Relaxed structures from a DFT study of interstitial H in amorphous In-Ga oxide (In:Ga = 1:5)

They can include metastable forms and reference structures, such as a clean host or a free molecule. Learned potentials proposed many of the starting structures, and made any amorphous part.

A periodic cell (Ga60HIn12O108, charge +1), relaxed in r2SCAN:
181
Lattice="12.9709 0 0 0 12.9709 0 0 0 12.9709" pbc="T T T"
O 8.414 0.262 0.033
O 7.501 8.277 0.136
O 5.711 11.102 0.085
O 9.18 10.681 0.201
Ga 3.915 1.292 0.334
Ga 0.241 3.045 0.342
O 12.821 6.208 0.318
Ga 11.844 7.757 0.327
O 12.758 9.355 0.345
Ga 6.573 12.836 0.27
O 6.258 5.277 0.386
O 2.413 7.541 0.39
Ga 9.084 1.96 0.545
O 0.104 11.833 0.545
Ga 4.674 6.258 0.565
O 10.203 5.435 0.666
Ga 1.193 0.301 0.82
O 1.669 4.199 0.775
O 2.958 12.826 0.795
O 7.947 3.322 1.016
In 5.898 3.418 1.476
O 11.945 3.659 1.538
O 0.429 1.63 1.828
O 3.912 2.394 1.835
Ga 4.96 11.041 1.778
Ga 11.876 5.498 1.898
Ga 0.014 10.493 1.935
Ga 9.562 10.703 1.992
O 5.637 12.774 1.954
O 4.311 4.985 2.146
O 4.991 7.461 2.064
O 11.296 7.477 2.107
O 9.91 1.785 2.19
Ga 2.79 3.848 2.215
In 8.896 4.819 2.157
In 2.752 8.254 2.329
In 7.005 8.292 2.257
O 3.448 10.236 2.461
Ga 11.762 2.12 2.61
O 11.274 10.744 2.654
O 8.289 6.72 2.754
O 0.88 9.07 2.849
O 8.927 9.21 2.822
O 6.272 10.198 2.805
O 0.371 6.042 3.049
O 8.702 12.052 2.981
O 0.973 11.758 3.06
O 6.251 2.458 3.278
O 11.459 0.441 3.529
O 10.616 5.28 3.461
Ga 9.838 7.633 3.503
In 4.92 0.937 3.563
Ga 4.763 6.329 3.629
Ga 12.753 7.75 3.592
Ga 9.626 0.565 3.67
O 3.008 6.87 3.828
Ga 2.522 11.11 3.83
Ga 7.258 11.279 3.92
O 2.138 3.957 3.962
O 7.825 4.513 3.995
Ga 0.09 12.929 4.203
O 12.097 2.883 4.297
O 3.575 12.505 4.351
Ga 1.573 5.768 4.54
O 6.254 7.455 4.499
O 11.29 8.431 4.476
O 1.319 1.234 4.555
Ga 7.288 2.944 4.685
In 10.949 10.448 4.724
O 8.732 1.723 4.803
Ga 7.577 6.137 4.848
O 6.382 12.696 4.754
Ga 11.304 4.41 4.897
O 5.048 5.156 5.04
O 3.937 2.082 5.076
Ga 0.838 2.945 5.098
O 0.722 7.303 5.223
O 9.118 7.128 5.254
O 7.81 10.269 5.353
Ga 3.836 3.834 5.517
O 2.156 10.334 5.476
O 12.378 11.791 5.534
Ga 2.845 0.69 5.696
O 0.034 4.786 5.666
O 9.673 12.385 5.66
O 2.591 5.202 6.17
O 6.733 2.257 6.343
In 6.646 8.792 6.273
Ga 8.114 0.882 6.354
O 5.191 10.367 6.447
Ga 5.729 12.141 6.404
O 10.352 4.256 6.516
O 7.751 5.492 6.622
Ga 1.382 8.258 6.59
O 10.269 9.9 6.596
O 3.216 8.189 6.738
O 1.633 12.802 6.749
O 1.595 2.627 6.825
Ga 3.47 10.015 6.812
Ga 9.542 6.085 6.851
O 12.961 9.435 6.897
Ga 8.726 10.979 6.922
Ga 0.826 11.143 6.868
Ga 11.116 12.654 6.884
O 4.274 0.061 7.046
O 11.681 1.472 7.018
In 4.208 6.34 6.974
O 11.302 6.785 6.992
Ga 12.819 5.781 7.24
Ga 11.348 8.597 7.29
O 7.355 12.428 7.295
O 4.42 3.811 7.373
Ga 10.485 2.743 7.599
O 5.868 7.388 7.588
O 9.042 1.543 7.832
Ga 5.904 2.873 7.902
In 0.589 1.096 8.031
O 0.913 7.111 8.021
O 7.753 9.733 7.952
O 2.22 10.434 8.103
O 12.529 12.036 8.077
In 2.328 4.073 8.172
O 9.898 11.933 8.282
O 0.121 4.577 8.605
In 7.16 6.093 8.59
O 9.16 6.687 8.643
O 7.143 3.955 8.808
Ga 3.953 0.26 8.855
O 3.346 5.833 8.862
O 11.138 8.792 9.142
O 5.247 1.607 9.169
Ga 8.945 0.306 9.329
O 2.314 0.909 9.291
O 10.342 3.15 9.423
In 11.55 10.848 9.424
Ga 2.041 6.935 9.491
Ga 7.69 10.05 9.709
Ga 8.519 3.272 9.849
O 3.967 11.633 9.802
O 12.893 1.768 9.885
Ga 2.392 10.44 9.985
Ga 10.148 7.474 10.09
O 2.257 3.622 10.214
O 2.619 8.492 10.223
O 7.804 1.634 10.31
Ga 12.686 5.061 10.348
O 8.253 11.728 10.393
O 0.605 10.734 10.481
O 10.305 0.463 10.642
O 11.004 5.828 10.631
O 6.627 6.507 10.604
O 8.582 8.701 10.63
O 6.088 9.704 10.607
Ga 1.693 1.879 10.734
Ga 11.312 2.091 10.766
H 6.904 12.413 10.793
Ga 5.996 1.768 10.904
O 1.105 6.164 10.914
O 5.605 3.663 11.098
O 8.553 4.503 11.236
O 6.049 12.752 11.205
Ga 3.752 3.877 11.275
Ga 4.929 11.043 11.325
O 11.027 11.009 11.41
Ga 6.465 8.108 11.542
Ga 6.831 4.989 11.642
O 3.501 2.033 11.691
O 12.315 3.784 11.657
O 3.255 10.318 11.842
Ga 9.527 12.1 11.831
Ga 10.365 4.605 12.031
O 10.545 8.018 12.044
Ga 3.231 8.495 11.97
Ga 12.739 10.732 12.091
O 10.218 2.646 12.242
O 3.492 5.364 12.316
O 0.876 1.539 12.354
O 4.855 7.764 12.357
Ga 9.06 8.978 12.435
Ga 1.62 5.887 12.747
O 5.802 1.609 12.93

A periodic cell (Ga60HIn12O108, charge +1), relaxed in HSE06:
181
Lattice="12.9709 0 0 0 12.9709 0 0 0 12.9709" pbc="T T T"
O 8.402 0.269 0.033
O 7.497 8.292 0.126
O 5.697 11.127 0.082
O 9.205 10.685 0.209
Ga 3.909 1.307 0.334
Ga 0.241 3.049 0.34
O 12.823 6.214 0.326
Ga 11.828 7.748 0.332
Ga 6.56 12.85 0.264
O 6.244 5.241 0.365
O 2.423 7.543 0.391
O 12.718 9.357 0.357
Ga 9.088 1.963 0.544
Ga 4.681 6.242 0.567
O 0.126 11.817 0.554
O 10.199 5.415 0.67
Ga 1.185 0.308 0.794
O 1.666 4.202 0.78
O 2.945 12.846 0.776
O 7.954 3.306 1.071
In 5.901 3.41 1.485
O 11.95 3.649 1.536
O 0.425 1.617 1.819
O 3.92 2.411 1.823
Ga 4.969 11.046 1.781
Ga 11.872 5.484 1.897
Ga 0.009 10.489 1.945
Ga 9.568 10.7 2.005
O 5.623 12.786 1.951
O 4.32 4.989 2.147
O 5.012 7.453 2.059
O 11.287 7.455 2.108
O 9.941 1.741 2.162
Ga 2.799 3.858 2.211
In 8.896 4.826 2.167
In 7.012 8.289 2.244
In 2.759 8.262 2.32
O 3.464 10.235 2.477
Ga 11.775 2.114 2.613
O 8.285 6.719 2.747
O 11.274 10.749 2.678
O 0.882 9.053 2.825
O 8.927 9.197 2.797
O 6.29 10.197 2.785
O 8.708 12.038 2.998
O 0.36 6.029 3.054
O 0.959 11.732 3.095
O 6.225 2.468 3.296
O 10.616 5.24 3.449
Ga 9.839 7.637 3.491
O 11.461 0.453 3.563
In 4.927 0.931 3.579
Ga 4.767 6.337 3.629
Ga 12.76 7.737 3.579
Ga 9.628 0.562 3.65
O 3.009 6.872 3.799
Ga 2.526 11.112 3.836
Ga 7.26 11.264 3.926
O 2.142 3.96 3.956
O 7.816 4.513 3.999
Ga 0.091 12.929 4.215
O 12.118 2.887 4.295
O 3.565 12.517 4.344
O 11.302 8.431 4.45
Ga 1.579 5.768 4.533
O 6.265 7.455 4.512
O 1.317 1.23 4.573
Ga 7.293 2.938 4.683
In 11.013 10.429 4.745
O 6.359 12.668 4.747
O 8.719 1.704 4.781
Ga 7.59 6.142 4.848
Ga 11.315 4.405 4.895
O 5.032 5.174 5.046
O 3.929 2.083 5.081
Ga 0.853 2.95 5.097
O 9.153 7.095 5.228
O 0.738 7.309 5.206
O 7.792 10.256 5.361
Ga 3.844 3.836 5.522
O 2.162 10.347 5.486
O 12.375 11.805 5.555
Ga 2.846 0.685 5.698
O 0.035 4.799 5.666
O 9.656 12.397 5.704
O 2.593 5.2 6.163
O 6.755 2.257 6.347
In 6.623 8.8 6.286
Ga 8.142 0.871 6.352
Ga 5.733 12.138 6.411
O 10.368 4.256 6.517
O 5.183 10.367 6.469
O 7.772 5.514 6.625
Ga 1.379 8.262 6.577
O 10.271 9.892 6.584
O 3.211 8.191 6.725
O 1.578 2.641 6.835
Ga 9.558 6.091 6.847
Ga 3.463 10.014 6.82
O 1.635 12.808 6.763
O 12.961 9.442 6.877
Ga 8.73 10.977 6.913
Ga 0.832 11.149 6.888
Ga 11.111 12.653 6.905
O 11.682 1.465 7.04
In 4.195 6.346 6.971
O 11.308 6.801 7.004
O 4.274 0.051 7.051
Ga 12.82 5.789 7.237
Ga 11.355 8.609 7.31
O 7.357 12.427 7.284
O 4.42 3.808 7.371
Ga 10.491 2.744 7.602
O 5.868 7.368 7.574
O 9.055 1.537 7.832
Ga 5.907 2.873 7.897
In 0.591 1.101 8.034
O 0.909 7.125 8.011
O 7.75 9.742 7.952
O 2.22 10.427 8.113
O 12.531 12.029 8.09
In 2.328 4.079 8.164
O 9.906 11.922 8.299
O 0.127 4.606 8.612
In 7.174 6.099 8.579
O 9.165 6.7 8.641
O 7.144 3.964 8.798
O 3.324 5.842 8.84
Ga 3.943 0.26 8.856
O 5.24 1.606 9.161
O 11.142 8.809 9.153
Ga 8.953 0.305 9.33
O 2.307 0.909 9.297
O 10.333 3.153 9.42
In 11.555 10.857 9.441
Ga 2.022 6.933 9.486
Ga 7.693 10.059 9.708
Ga 8.513 3.272 9.842
O 3.954 11.638 9.812
O 12.887 1.776 9.878
Ga 2.389 10.431 9.996
Ga 10.145 7.483 10.092
O 2.269 3.619 10.192
O 2.611 8.48 10.226
O 7.796 1.636 10.289
Ga 12.674 5.068 10.353
O 8.254 11.732 10.396
O 0.606 10.719 10.501
O 10.993 5.833 10.638
O 6.644 6.511 10.592
O 8.59 8.717 10.629
O 6.096 9.706 10.611
O 10.293 0.477 10.652
Ga 1.684 1.891 10.728
Ga 11.308 2.1 10.763
H 6.902 12.423 10.791
Ga 5.997 1.769 10.888
O 1.101 6.159 10.916
O 5.591 3.66 11.073
O 8.535 4.488 11.238
O 6.05 12.755 11.196
Ga 3.743 3.878 11.274
Ga 4.93 11.043 11.32
O 11.035 11.041 11.412
Ga 6.466 8.105 11.537
Ga 6.813 4.983 11.617
O 3.471 2.054 11.707
O 12.307 3.786 11.652
O 3.271 10.295 11.833
Ga 9.519 12.11 11.834
Ga 10.35 4.605 12.028
Ga 3.244 8.477 11.961
O 10.532 8.018 12.051
Ga 12.732 10.726 12.103
O 10.209 2.654 12.236
O 0.854 1.547 12.342
O 3.485 5.358 12.322
O 4.861 7.737 12.344
Ga 9.057 8.991 12.434
Ga 1.618 5.891 12.751
O 5.79 1.614 12.913

A periodic cell (Ga60HIn12O108, charge -1), relaxed in r2SCAN:
181
Lattice="12.9709 0 0 0 12.9709 0 0 0 12.9709" pbc="T T T"
O 5.845 1.744 0.041
O 7.496 8.269 0.15
O 5.794 11.001 0.143
O 9.169 10.711 0.17
Ga 6.538 12.844 0.195
Ga 0.22 3.066 0.316
O 12.821 6.235 0.308
Ga 11.809 7.765 0.295
O 12.716 9.368 0.323
Ga 3.981 1.291 0.354
O 6.275 5.247 0.375
O 2.417 7.552 0.385
Ga 9.102 1.942 0.546
O 0.142 11.841 0.532
O 10.213 5.45 0.614
Ga 4.701 6.24 0.575
O 2.965 12.838 0.742
Ga 1.22 0.327 0.794
O 1.641 4.224 0.781
O 8.006 3.32 1.062
In 5.92 3.393 1.478
O 11.923 3.653 1.52
O 0.468 1.649 1.827
O 3.906 2.419 1.833
Ga 5.028 11.052 1.81
Ga 11.89 5.498 1.875
Ga 0.033 10.503 1.914
O 5.602 12.822 1.928
Ga 9.575 10.744 1.957
In 8.915 4.865 2.12
O 4.313 5.009 2.145
O 5.018 7.473 2.068
O 11.294 7.469 2.081
O 9.961 1.703 2.164
Ga 2.798 3.844 2.192
In 2.787 8.264 2.313
In 7.011 8.352 2.262
O 3.498 10.231 2.461
Ga 11.786 2.1 2.594
O 11.295 10.763 2.622
O 8.293 6.753 2.752
O 0.901 9.068 2.802
O 8.954 9.224 2.756
O 6.293 10.245 2.925
O 0.384 6.042 3.033
O 1.021 11.753 3.04
O 8.719 12.058 2.961
O 6.251 2.527 3.326
O 10.638 5.268 3.426
O 11.521 0.447 3.548
Ga 9.861 7.68 3.468
Ga 4.768 6.322 3.624
Ga 12.776 7.76 3.559
Ga 9.675 0.526 3.712
In 5.117 0.878 3.718
O 3.016 6.877 3.817
Ga 2.577 11.121 3.809
O 2.165 3.953 3.96
O 7.889 4.548 3.98
Ga 7.312 11.328 4.028
Ga 0.151 12.917 4.194
O 12.144 2.896 4.267
O 3.656 12.486 4.343
O 11.322 8.471 4.419
Ga 1.578 5.773 4.539
O 6.268 7.451 4.493
O 1.38 1.203 4.59
Ga 7.368 2.992 4.679
In 10.973 10.482 4.713
O 8.799 1.748 4.818
Ga 7.631 6.174 4.805
O 6.672 12.848 4.842
Ga 11.319 4.408 4.872
O 5.035 5.15 5.039
O 3.971 2.048 5.138
Ga 0.873 2.924 5.075
O 9.174 7.144 5.224
O 0.734 7.328 5.194
O 7.895 10.206 5.359
Ga 3.823 3.817 5.506
O 2.182 10.356 5.456
O 12.472 11.771 5.532
O 9.806 12.268 5.499
O 0.03 4.816 5.646
Ga 2.946 0.606 5.723
Ga 7.856 0.807 6.182
O 2.579 5.202 6.163
O 6.689 2.332 6.303
In 6.671 8.754 6.255
O 5.223 10.31 6.407
O 10.339 4.259 6.473
O 7.771 5.547 6.596
Ga 1.389 8.249 6.585
O 10.318 9.825 6.581
O 3.22 8.159 6.69
O 1.538 2.685 6.826
Ga 9.565 6.106 6.836
Ga 3.491 9.982 6.762
Ga 11.137 12.647 6.824
O 1.704 12.821 6.814
O 0.03 9.443 6.929
Ga 8.8 10.881 6.927
Ga 0.875 11.159 6.893
O 11.643 1.472 6.968
In 4.209 6.309 6.968
O 11.325 6.788 7.011
O 4.33 12.931 7.14
Ga 12.83 5.76 7.242
Ga 11.404 8.594 7.346
O 4.396 3.831 7.376
Ga 5.769 11.787 7.411
O 7.531 12.376 7.359
Ga 10.347 2.685 7.495
O 5.855 7.373 7.588
O 8.941 1.484 7.683
Ga 5.878 2.879 7.899
In 0.548 1.146 7.995
O 0.914 7.111 8.016
O 7.758 9.675 7.952
O 2.273 10.402 8.094
O 12.561 12.065 8.068
In 2.33 4.053 8.209
O 9.956 11.902 8.19
O 0.131 4.592 8.626
In 7.169 6.104 8.583
O 9.161 6.715 8.628
O 7.132 3.971 8.766
Ga 3.856 0.309 8.899
O 3.336 5.839 8.861
H 5.804 11.397 8.924
O 5.205 1.623 9.148
Ga 8.794 0.231 9.178
O 2.293 1.159 9.216
O 11.135 8.823 9.179
O 10.27 3.123 9.334
In 11.513 10.914 9.418
Ga 2.045 6.952 9.491
Ga 7.531 10.107 9.698
Ga 8.467 3.226 9.822
O 12.842 1.786 9.872
Ga 2.364 10.443 10.011
O 3.707 11.786 9.978
Ga 10.11 7.506 10.093
O 7.734 1.595 10.229
O 2.637 8.503 10.227
O 2.212 3.701 10.278
O 8.284 11.684 10.31
Ga 12.681 5.101 10.357
O 10.215 0.453 10.492
O 0.574 10.719 10.467
O 10.981 5.848 10.609
O 6.635 6.496 10.601
O 8.48 8.721 10.628
O 5.977 9.705 10.643
Ga 1.644 1.947 10.746
Ga 11.214 2.038 10.667
Ga 5.953 1.686 10.9
O 1.091 6.221 10.919
O 5.587 3.643 11.052
O 8.536 4.453 11.218
Ga 3.75 3.866 11.309
O 11.025 11.091 11.407
Ga 4.885 11.152 11.393
O 5.742 12.85 11.421
Ga 6.472 8.118 11.536
Ga 6.81 4.957 11.614
O 3.449 2.059 11.736
O 12.3 3.84 11.662
Ga 9.45 12.133 11.744
O 3.252 10.302 11.908
Ga 10.368 4.582 11.995
O 10.503 8.053 12.018
Ga 3.274 8.497 11.975
Ga 12.716 10.755 12.082
O 10.224 2.611 12.2
O 0.81 1.548 12.335
O 3.494 5.362 12.337
O 4.872 7.716 12.352
Ga 9.014 9.022 12.413
Ga 1.625 5.906 12.745
O 8.397 0.284 12.956

A periodic cell (Ga60HIn12O108, charge -1), relaxed in HSE06:
181
Lattice="12.9709 0 0 0 12.9709 0 0 0 12.9709" pbc="T T T"
O 5.837 1.747 0.042
O 7.493 8.282 0.142
O 5.788 11.026 0.145
O 9.195 10.713 0.167
Ga 6.525 12.86 0.194
Ga 3.971 1.312 0.349
Ga 0.218 3.074 0.316
O 12.823 6.249 0.319
Ga 11.796 7.763 0.304
O 12.676 9.378 0.336
O 6.26 5.211 0.359
O 2.433 7.551 0.388
Ga 9.111 1.94 0.549
O 0.166 11.83 0.537
O 10.21 5.432 0.618
Ga 4.703 6.224 0.577
O 2.959 12.864 0.738
Ga 1.214 0.337 0.775
O 1.633 4.235 0.789
O 8.019 3.304 1.113
In 5.928 3.378 1.481
O 11.928 3.647 1.523
O 0.461 1.639 1.817
O 3.909 2.452 1.809
Ga 5.04 11.056 1.817
Ga 11.888 5.49 1.878
Ga 0.027 10.506 1.923
O 5.603 12.825 1.942
Ga 9.583 10.742 1.958
O 9.992 1.659 2.142
In 8.918 4.872 2.13
O 4.314 5.025 2.148
O 5.037 7.47 2.064
O 11.284 7.451 2.084
Ga 2.804 3.864 2.189
In 2.791 8.274 2.307
In 7.018 8.348 2.252
O 3.513 10.23 2.477
Ga 11.798 2.098 2.601
O 11.294 10.781 2.637
O 8.292 6.754 2.747
O 8.955 9.218 2.733
O 0.902 9.057 2.777
O 6.309 10.24 2.913
O 0.37 6.04 3.044
O 8.728 12.046 2.97
O 1.015 11.736 3.068
O 6.223 2.532 3.337
O 10.639 5.229 3.416
Ga 9.863 7.69 3.459
O 11.528 0.466 3.587
Ga 4.768 6.333 3.621
Ga 12.78 7.761 3.554
Ga 9.682 0.517 3.702
In 5.129 0.868 3.736
O 3.014 6.887 3.797
Ga 2.584 11.125 3.816
O 2.17 3.96 3.958
O 7.873 4.55 3.979
Ga 7.321 11.317 4.029
Ga 0.157 12.917 4.209
O 12.169 2.904 4.269
O 3.656 12.494 4.345
O 11.328 8.494 4.392
Ga 1.579 5.779 4.536
O 6.28 7.451 4.507
O 1.384 1.202 4.602
Ga 7.367 2.986 4.669
In 10.998 10.489 4.727
O 8.786 1.731 4.797
Ga 7.644 6.178 4.804
O 6.677 12.837 4.837
Ga 11.333 4.405 4.871
O 5.016 5.172 5.042
O 3.969 2.049 5.146
Ga 0.891 2.927 5.076
O 9.21 7.111 5.198
O 0.744 7.34 5.184
O 7.876 10.194 5.365
Ga 3.831 3.823 5.505
O 2.19 10.368 5.464
O 12.474 11.777 5.548
O 9.812 12.25 5.507
O 0.032 4.832 5.65
Ga 2.947 0.604 5.727
Ga 7.857 0.804 6.177
O 2.579 5.204 6.156
O 6.7 2.334 6.303
In 6.648 8.758 6.264
O 5.215 10.304 6.443
O 10.352 4.255 6.471
O 7.791 5.567 6.597
Ga 1.385 8.253 6.582
O 10.313 9.811 6.572
O 3.214 8.164 6.686
O 1.52 2.695 6.841
Ga 9.578 6.109 6.832
Ga 3.482 9.984 6.774
Ga 11.134 12.642 6.835
O 1.699 12.828 6.818
O 0.031 9.448 6.926
Ga 8.802 10.872 6.92
Ga 0.877 11.164 6.907
O 11.642 1.461 6.987
In 4.197 6.318 6.963
O 11.327 6.8 7.022
Ga 12.827 5.769 7.243
O 4.325 12.914 7.151
O 7.535 12.372 7.348
O 4.392 3.836 7.37
Ga 11.408 8.603 7.356
Ga 5.776 11.787 7.424
Ga 10.349 2.68 7.492
O 5.857 7.351 7.574
O 8.953 1.47 7.667
Ga 5.87 2.882 7.893
O 7.748 9.681 7.95
In 0.546 1.145 8.003
O 0.911 7.121 8.012
O 2.267 10.399 8.102
O 12.56 12.06 8.079
In 2.324 4.074 8.191
O 9.96 11.888 8.193
O 0.134 4.62 8.634
In 7.181 6.107 8.573
O 9.165 6.721 8.626
O 7.125 3.978 8.756
O 3.317 5.851 8.841
Ga 3.845 0.295 8.904
H 5.822 11.421 8.947
O 5.182 1.626 9.137
Ga 8.796 0.225 9.166
O 2.263 1.093 9.246
O 11.136 8.834 9.184
O 10.253 3.119 9.325
In 11.521 10.914 9.426
Ga 2.031 6.952 9.49
Ga 7.536 10.107 9.697
Ga 8.454 3.224 9.814
O 12.83 1.801 9.868
Ga 2.364 10.434 10.021
O 3.721 11.759 9.969
Ga 10.107 7.513 10.093
O 7.715 1.592 10.194
O 2.235 3.682 10.239
O 2.63 8.494 10.235
O 8.287 11.684 10.305
Ga 12.669 5.109 10.363
O 10.193 0.466 10.489
O 0.577 10.703 10.485
O 10.969 5.852 10.614
O 6.654 6.493 10.593
O 8.49 8.727 10.625
Ga 1.636 1.951 10.739
Ga 11.199 2.039 10.656
O 5.992 9.702 10.652
Ga 5.945 1.682 10.879
O 1.093 6.21 10.922
O 5.578 3.634 11.035
O 8.522 4.43 11.222
Ga 3.745 3.866 11.301
Ga 4.892 11.15 11.39
O 11.037 11.132 11.4
O 5.726 12.861 11.423
Ga 6.474 8.11 11.532
Ga 6.798 4.947 11.597
O 3.433 2.072 11.738
O 12.294 3.853 11.667
Ga 9.442 12.142 11.739
O 3.271 10.286 11.904
Ga 10.361 4.578 11.995
O 10.495 8.053 12.024
Ga 3.287 8.484 11.971
Ga 12.71 10.755 12.091
O 10.222 2.612 12.195
O 0.802 1.563 12.329
O 3.486 5.351 12.341
O 4.877 7.687 12.339
Ga 9.012 9.029 12.41
Ga 1.623 5.911 12.751
O 8.388 0.289 12.951

A periodic cell (Ga60HIn12O108, charge -1), relaxed in r2SCAN:
181
Lattice="12.9709 0 0 0 12.9709 0 0 0 12.9709" pbc="T T T"
O 8.409 0.266 0.03
O 5.852 1.747 0.04
O 7.623 8.246 0.148
O 5.855 10.96 0.064
Ga 6.546 12.816 0.147
O 9.211 10.687 0.228
Ga 3.996 1.219 0.349
Ga 0.221 3.064 0.349
O 12.858 6.225 0.324
O 2.492 7.496 0.339
Ga 11.926 7.797 0.318
O 12.824 9.406 0.323
O 6.29 5.275 0.396
Ga 9.08 1.946 0.583
Ga 4.711 6.279 0.587
O 0.032 11.897 0.577
O 10.207 5.457 0.66
O 2.907 12.804 0.703
Ga 1.176 0.338 0.786
O 1.658 4.193 0.788
O 7.992 3.34 1.066
In 5.911 3.415 1.462
O 11.923 3.679 1.55
Ga 5.007 10.983 1.692
O 0.422 1.657 1.824
O 5.499 12.785 1.804
O 3.871 2.323 1.876
Ga 11.881 5.53 1.882
Ga 0.032 10.518 1.929
Ga 9.582 10.709 2.012
O 5.067 7.415 2.146
O 11.32 7.511 2.086
O 9.909 1.753 2.23
Ga 2.801 3.815 2.208
O 4.332 4.942 2.163
In 8.904 4.851 2.164
In 2.781 8.248 2.248
In 7.038 8.307 2.222
O 3.49 10.219 2.433
Ga 11.753 2.13 2.62
O 11.296 10.748 2.668
O 8.294 6.738 2.784
O 0.912 9.077 2.816
O 6.293 10.2 2.802
O 8.947 9.224 2.859
O 1.01 11.763 3.042
O 8.706 12.06 2.98
O 0.361 6.056 3.055
O 6.264 2.441 3.265
O 11.494 0.456 3.548
In 4.889 0.942 3.488
O 10.622 5.324 3.464
Ga 9.865 7.638 3.513
Ga 12.787 7.777 3.59
Ga 9.656 0.527 3.742
Ga 4.772 6.313 3.654
O 3.014 6.871 3.78
Ga 2.562 11.097 3.796
O 2.117 3.965 3.946
Ga 7.276 11.271 3.918
O 7.85 4.525 4.027
Ga 0.133 12.93 4.185
O 12.086 2.912 4.303
O 3.568 12.525 4.322
O 1.33 1.263 4.541
Ga 1.589 5.787 4.523
O 11.317 8.442 4.469
O 6.265 7.468 4.59
Ga 7.281 2.95 4.667
In 10.969 10.456 4.742
O 6.342 12.687 4.682
O 8.716 1.705 4.843
Ga 11.305 4.447 4.903
Ga 7.592 6.158 4.877
O 3.949 2.097 5.059
Ga 0.837 2.969 5.091
O 5.073 5.146 5.053
O 0.764 7.334 5.209
O 9.155 7.122 5.261
O 7.806 10.283 5.369
Ga 3.839 3.838 5.529
O 2.183 10.365 5.451
O 12.431 11.788 5.512
O 9.765 12.334 5.566
Ga 2.86 0.704 5.677
O 0.029 4.817 5.673
O 2.606 5.219 6.129
In 6.639 8.806 6.311
Ga 5.718 12.152 6.346
Ga 8.054 0.98 6.42
O 6.704 2.323 6.35
O 5.185 10.38 6.436
O 10.357 4.278 6.532
Ga 1.382 8.234 6.637
O 10.269 9.888 6.605
O 7.761 5.539 6.662
O 1.635 12.837 6.73
O 1.585 2.663 6.824
O 3.22 8.215 6.762
Ga 3.46 10.046 6.815
Ga 0.842 11.159 6.841
Ga 9.554 6.118 6.877
O 0.005 9.443 6.876
Ga 8.737 10.988 6.918
Ga 11.13 12.676 6.851
O 4.28 0.08 7.012
O 11.676 1.496 7.012
In 4.21 6.357 6.979
O 11.311 6.816 7.019
O 7.355 12.448 7.227
Ga 12.809 5.781 7.265
Ga 11.375 8.629 7.333
O 4.404 3.84 7.386
Ga 10.493 2.765 7.625
O 5.858 7.403 7.638
O 9.034 1.573 7.867
Ga 5.882 2.916 7.936
In 0.602 1.111 8.033
O 0.915 7.079 8.037
O 7.756 9.765 7.963
O 12.522 12.057 8.038
O 2.202 10.484 8.079
In 2.292 4.116 8.181
O 9.89 11.98 8.234
O 0.07 4.547 8.609
In 7.176 6.133 8.637
O 9.177 6.734 8.661
Ga 3.968 0.243 8.839
O 7.157 3.979 8.808
O 3.274 5.873 8.802
O 5.252 1.604 9.141
O 11.177 8.861 9.169
O 2.326 0.9 9.291
Ga 8.909 0.286 9.372
O 10.334 3.159 9.447
In 11.55 10.95 9.454
Ga 2.07 7.036 9.58
Ga 7.719 10.067 9.736
O 3.994 11.592 9.704
O 12.901 1.801 9.871
Ga 8.501 3.249 9.863
Ga 2.328 10.508 9.999
Ga 10.189 7.519 10.103
O 2.305 3.594 10.201
O 7.786 1.612 10.313
O 1.882 8.697 10.303
Ga 12.679 5.064 10.355
O 8.324 11.702 10.397
O 0.611 11.136 10.513
O 10.333 0.454 10.63
O 11.001 5.844 10.632
H 3.705 7.203 10.648
O 8.652 8.718 10.632
O 6.125 9.673 10.591
Ga 1.714 1.868 10.743
O 6.625 6.53 10.652
Ga 11.321 2.089 10.782
Ga 5.965 1.694 10.913
O 1.151 6.058 10.922
O 5.617 3.641 11.05
O 8.544 4.492 11.241
Ga 3.774 3.841 11.303
Ga 4.987 11.076 11.279
O 11.017 10.995 11.436
O 5.721 12.853 11.399
Ga 6.814 4.975 11.641
Ga 6.475 8.134 11.623
O 12.278 3.792 11.665
Ga 3.297 8.336 11.721
O 3.377 10.194 11.706
O 3.474 2.033 11.755
Ga 9.511 12.101 11.842
Ga 10.353 4.601 12.034
O 10.629 8.05 12.038
Ga 12.758 10.809 12.09
O 0.809 1.56 12.33
O 10.207 2.63 12.262
O 3.555 5.29 12.391
Ga 9.138 9.001 12.426
O 4.964 7.899 12.607
Ga 1.669 5.871 12.747
